Relaxed crystal structures

Ta4Co3Sn4 (P-43m), relaxed in r2SCAN:
{"group": "P-43m", "cell": {"a": 5.868}, "sites": [["Ta", "4e", 0.2483, 0.2483, 0.2483], ["Sn", "4e", 0.7573, 0.7573, 0.7573], ["Co", "3c", 0, 0.5, 0.5]]}

Ta4Co3Sn4 (P-43m), no spin, relaxed in r2SCAN:
{"group": "P-43m", "cell": {"a": 5.868}, "sites": [["Ta", "4e", 0.2481, 0.2481, 0.2481], ["Sn", "4e", 0.7572, 0.7572, 0.7572], ["Co", "3c", 0, 0.5, 0.5]]}

Ta5Co3Sn4 (P-43m), relaxed in r2SCAN:
{"group": "P-43m", "cell": {"a": 6.1}, "sites": [["Ta", "1a", 0, 0, 0], ["Ta", "4e", 0.2664, 0.2664, 0.2664], ["Sn", "4e", 0.7483, 0.7483, 0.7483], ["Co", "3c", 0, 0.5, 0.5]]}
